Relaxed structures: R32 Ni3S2(10-11) on Pm-3m LaPd3(100)

5 cells of Ni3S2(10-11) on 5 of LaPd3(100), with [2-1-1-3] along [012]; the film is strained by +4.5% and +3.5% in the plane and −3.8% along its normal. The learned potential PET-MAD placed the film on the substrate, for up to three pairs of terminations. DFT then relaxed up to 6 Å on each side of the interface, with the rest of the substrate held and the rest of the film rigid, and the same atoms of each slab alone.

The interface (15 La, 45 Ni, 45 Pd and 30 S atoms), relaxed in r2SCAN+rVV10:
135
Lattice="4.1837 8.3675 0 -8.3675 4.1837 0 0 0 35.84" pbc="T T F"
La 0 0.001 6.874
La -4.183 4.184 6.874
La 0 4.184 6.874
La -4.183 8.368 6.874
La 0 8.368 6.874
Pd -2.092 2.087 7.257
Pd -6.276 6.271 7.257
Pd -2.092 6.271 7.257
Pd 2.091 6.271 7.257
Pd -2.092 10.455 7.257
Pd -4.182 2.091 9.079
Pd 0.001 2.091 9.079
Pd -6.276 4.181 9.078
Pd -2.092 4.181 9.078
Pd 2.091 4.181 9.078
Pd -4.182 6.275 9.079
Pd 0.001 6.275 9.079
Pd -2.092 8.364 9.078
Pd 2.091 8.364 9.078
Pd -4.182 10.459 9.079
Pd -2.095 2.091 11.193
La -4.189 4.182 11.209
La -0.005 4.182 11.209
Pd -6.279 6.274 11.193
Pd -2.095 6.274 11.193
Pd 2.089 6.274 11.193
La -4.189 8.366 11.209
La -0.005 8.366 11.209
La 4.179 8.366 11.209
Pd -2.095 10.458 11.193
Pd -6.286 4.221 13.197
Pd -2.13 8.26 13.243
Pd -0.066 2.049 13.272
Pd -4.088 2.1 13.258
Pd -2.1 4.16 13.287
Pd -4.189 6.256 13.296
Pd -0.009 6.29 13.252
Pd -6.265 8.334 13.269
Pd 2.06 8.376 13.307
Pd -4.311 10.415 13.252
Pd -2.116 10.442 14.837
Pd -6.359 6.163 15.173
Pd -2.046 6.205 15.231
Pd 2.001 6.314 15.238
Pd -2.126 2.079 15.362
La 0.1 4.177 15.356
La -4.221 4.216 15.508
La -4.233 8.265 15.541
La -0.151 8.452 15.535
La -4.193 12.363 15.511
Pd -0.143 1.988 17.289
Pd -1.981 4.132 17.377
Pd -0.02 6.255 17.4
Pd -2.519 10.02 17.39
Pd -6.118 4.55 17.607
Pd -6.113 7.356 17.568
Pd 1.963 8.515 17.578
Pd -4 2.256 17.711
Pd -2.607 7.157 17.748
Pd -5.221 10.155 17.691
Ni -0.964 8.578 19.235
Ni -1.92 2.386 19.259
S -2.578 5.144 19.348
Ni -4.529 6.059 19.288
S -1.616 10.883 19.347
Ni -3.664 11.859 19.283
Ni 1.402 5.164 19.357
S 0.899 7.392 19.394
S -5.012 8.284 19.387
S 0.035 1.489 19.535
Ni -4.092 3.713 20.129
Ni -3.275 9.497 20.066
Ni -0.824 6.21 20.171
Ni -6.682 6.989 20.294
Ni 2.579 8.591 20.326
S -2.003 7.939 21.143
S -2.88 2.04 21.179
Ni -1.808 4.099 21.184
S 0.41 4.502 21.186
S -5.375 5.349 21.194
S -4.532 11.142 21.202
Ni 1.549 6.579 21.333
Ni -4.287 7.486 21.298
Ni -0.937 9.996 21.256
Ni -7.591 4.875 21.373
S 0.001 1.499 23.246
Ni -2.025 2.541 23.151
S -2.491 4.835 23.199
Ni 1.304 5.001 23.162
Ni -4.522 5.866 23.158
S 0.834 7.363 23.235
S -5.011 8.199 23.233
Ni -1.187 8.396 23.151
S -1.658 10.703 23.223
Ni -3.693 11.683 23.182
Ni -4.141 3.576 24.154
Ni -0.794 6.086 24.154
Ni -6.652 6.923 24.154
Ni 2.553 8.596 24.154
Ni -3.304 9.433 24.154
S -2.93 1.886 25.061
Ni -1.825 4 25.145
S 0.417 4.397 25.061
Ni -7.682 4.837 25.145
S -5.44 5.233 25.061
Ni 1.522 6.511 25.145
Ni -4.335 7.348 25.145
S -2.093 7.744 25.061
Ni -0.988 9.858 25.145
S -4.603 11.091 25.061
Ni -2.051 2.402 26.981
Ni 1.296 4.912 26.981
Ni -4.561 5.749 26.981
Ni -1.214 8.259 26.981
Ni -3.724 11.606 26.981
S 0.025 1.425 27.096
S -2.485 4.772 27.096
S 0.862 7.283 27.096
S -4.995 8.119 27.096
S -1.648 10.63 27.096
Ni -4.104 3.541 28.058
Ni -0.757 6.051 28.058
Ni -6.615 6.888 28.058
Ni 2.59 8.561 28.058
Ni -3.268 9.398 28.058
Ni -1.64 3.849 28.863
Ni -7.498 4.686 28.863
Ni 1.706 6.359 28.863
Ni -4.151 7.196 28.863
Ni -0.804 9.706 28.863
S -2.86 1.934 28.983
S 0.487 4.444 28.983
S -5.37 5.281 28.983
S -2.023 7.791 28.983
S -4.533 11.138 28.983

The strained slab of R32 Ni3S2(10-11) alone (45 Ni and 30 S atoms), relaxed in r2SCAN+rVV10:
75
Lattice="4.1837 8.3675 0 -8.3675 4.1837 0 0 0 23.04" pbc="T T F"
S 0.056 1.397 6.671
S -2.454 4.744 6.671
S 0.893 7.254 6.671
S -4.964 8.091 6.671
S -1.617 10.601 6.671
Ni -1.831 2.559 6.796
Ni 1.515 5.069 6.797
Ni -4.342 5.906 6.797
Ni -0.995 8.416 6.796
Ni -3.506 11.763 6.796
Ni -4.111 3.554 7.608
Ni -0.764 6.064 7.608
Ni -6.621 6.901 7.608
Ni 2.583 8.574 7.608
Ni -3.274 9.412 7.608
S -2.898 1.906 8.56
S 0.449 4.416 8.56
S -5.408 5.253 8.56
S -2.061 7.763 8.56
S -4.571 11.11 8.56
Ni -1.798 4.066 8.681
Ni -7.655 4.903 8.681
Ni 1.549 6.576 8.681
Ni -4.308 7.414 8.681
Ni -0.961 9.923 8.68
Ni -2.036 2.461 10.523
Ni 1.311 4.972 10.523
Ni -4.546 5.809 10.523
Ni -1.199 8.319 10.523
Ni -3.71 11.666 10.523
S -0.003 1.454 10.602
S -2.513 4.802 10.602
S 0.834 7.312 10.602
S -5.024 8.149 10.602
S -1.676 10.659 10.602
Ni -4.151 3.526 11.521
Ni -0.804 6.036 11.521
Ni -6.661 6.873 11.521
Ni 2.543 8.546 11.521
Ni -3.314 9.383 11.521
S -2.939 1.836 12.428
S 0.408 4.347 12.428
S -5.45 5.183 12.428
S -2.103 7.694 12.428
S -4.613 11.041 12.428
Ni -1.835 3.95 12.512
Ni -7.692 4.787 12.512
Ni 1.512 6.461 12.512
Ni -4.345 7.298 12.512
Ni -0.998 9.808 12.512
Ni -2.061 2.352 14.348
Ni 1.286 4.862 14.348
Ni -4.571 5.699 14.348
Ni -1.224 8.209 14.348
Ni -3.734 11.556 14.348
S 0.016 1.375 14.462
S -2.494 4.722 14.462
S 0.853 7.233 14.462
S -5.005 8.069 14.462
S -1.658 10.58 14.462
Ni -4.114 3.49 15.425
Ni -0.767 6.001 15.425
Ni -6.624 6.838 15.425
Ni 2.58 8.511 15.425
Ni -3.277 9.348 15.425
Ni -1.65 3.799 16.229
Ni -7.508 4.636 16.229
Ni 1.697 6.309 16.229
Ni -4.161 7.146 16.229
Ni -0.814 9.656 16.229
S -2.87 1.884 16.35
S 0.477 4.394 16.35
S -5.38 5.231 16.35
S -2.033 7.741 16.35
S -4.543 11.088 16.35

The interface (15 La, 45 Ni, 45 Pd and 30 S atoms), relaxed in r2SCAN+rVV10:
135
Lattice="4.1837 8.3675 0 -8.3675 4.1837 0 0 0 35.84" pbc="T T F"
Pd -0.004 2.089 6.815
Pd -6.279 4.179 6.814
Pd -2.095 4.179 6.814
Pd 2.089 4.179 6.814
Pd -4.188 6.273 6.815
Pd -0.004 6.273 6.815
Pd -2.095 8.363 6.814
Pd 2.089 8.363 6.814
Pd -4.188 10.457 6.815
Pd -0.004 10.457 6.815
La 0 -0.001 8.733
La -4.184 4.183 8.733
La 0 4.183 8.733
La -4.184 8.367 8.733
La 0 8.367 8.733
Pd -2.094 2.09 8.836
Pd -6.278 6.274 8.836
Pd -2.094 6.274 8.836
Pd 2.09 6.274 8.836
Pd -2.094 10.457 8.836
Pd -4.182 2.092 10.894
Pd 0.002 2.092 10.894
Pd -6.276 4.183 10.893
Pd -2.092 4.183 10.893
Pd 2.091 4.183 10.893
Pd -4.182 6.276 10.894
Pd 0.002 6.276 10.894
Pd -2.092 8.366 10.893
Pd 2.091 8.366 10.893
Pd -4.182 10.459 10.894
La -4.197 4.176 12.942
La -0.012 4.207 12.925
Pd 2.091 6.276 12.941
La -0.018 8.394 12.932
La -4.178 12.537 12.931
Pd -2.096 2.087 12.961
Pd -6.288 6.277 12.958
Pd -2.103 6.283 13.006
La -4.197 8.345 12.952
Pd -2.113 10.46 12.962
Pd -0.014 2.124 14.963
Pd -2.235 4.164 15.035
Pd 0.044 6.298 15.029
Pd 2.064 8.319 15.01
Pd -2.067 8.414 15.03
Pd -4.208 10.426 15.05
Pd -6.217 4.175 15.098
Pd 2.072 4.228 15.056
Pd -4.294 6.25 15.088
Pd -0.066 10.48 15.105
Pd -2.148 6.282 16.803
Pd -2.166 2.042 16.858
La -8.349 4.218 16.985
Pd -6.417 6.388 16.99
Pd -2.093 10.479 17.026
La -0.237 4.195 17.086
Pd 2.142 6.199 17.141
La -4.133 8.332 17.217
La 0.092 8.307 17.28
La -4.331 4.309 17.634
S -2.253 3.006 19.162
Ni 1.421 3.58 19.291
S 0.719 5.834 19.316
S -5.109 6.68 19.332
Ni -1.357 6.74 19.304
S -1.739 9.15 19.332
Ni 2.216 9.285 19.316
Ni -3.604 10.301 19.323
S -4.188 12.462 19.658
Ni 2.456 6.98 20.092
Ni 0.021 10.307 20.142
Ni -0.792 4.427 20.176
Ni -6.688 5.378 20.273
Ni -3.381 7.939 20.265
Ni -3.172 4.126 20.815
S -5.331 3.729 21.053
S 0.424 2.875 21.209
S -2.261 6.161 21.208
S 1.226 8.64 21.198
S -4.634 9.566 21.198
Ni 1.47 4.991 21.288
Ni -4.506 5.98 21.326
Ni -1.021 8.306 21.282
Ni -1.751 2.313 21.36
Ni -3.41 11.666 21.453
Ni -4.633 4.211 23.14
Ni -1.32 6.707 23.146
S -2.578 3.154 23.219
Ni 1.207 3.404 23.185
S 0.725 5.708 23.237
S -1.761 9.04 23.225
Ni 2.061 9.173 23.187
Ni -3.79 10.043 23.192
S -5.159 6.584 23.286
S 4.084 8.22 23.287
Ni -0.902 4.426 24.168
Ni -6.759 5.263 24.168
Ni 2.445 6.936 24.168
Ni -3.412 7.773 24.168
Ni -0.065 10.283 24.168
S 0.31 2.737 25.076
S -5.548 3.573 25.076
S -2.201 6.084 25.076
S 1.146 8.594 25.076
S -4.711 9.431 25.076
Ni -1.933 2.341 25.16
Ni 1.414 4.851 25.16
Ni -4.443 5.688 25.16
Ni -1.096 8.198 25.16
Ni -3.607 11.545 25.16
Ni 1.188 3.252 26.996
Ni -4.669 4.089 26.996
Ni -1.322 6.599 26.996
Ni 2.025 9.109 26.996
Ni -3.832 9.946 26.996
S -2.592 3.112 27.11
S 0.755 5.623 27.11
S -5.103 6.459 27.11
S -1.756 8.97 27.11
S -4.266 12.317 27.11
Ni -0.865 4.391 28.073
Ni -6.722 5.228 28.073
Ni 2.482 6.901 28.073
Ni -3.375 7.738 28.073
Ni -0.028 10.248 28.073
Ni -1.748 2.189 28.877
Ni 1.599 4.699 28.877
Ni -4.258 5.536 28.877
Ni -0.912 8.046 28.877
Ni -3.422 11.393 28.877
S 0.379 2.784 28.998
S -5.478 3.621 28.998
S -2.131 6.131 28.998
S 1.216 8.641 28.998
S -4.641 9.478 28.998
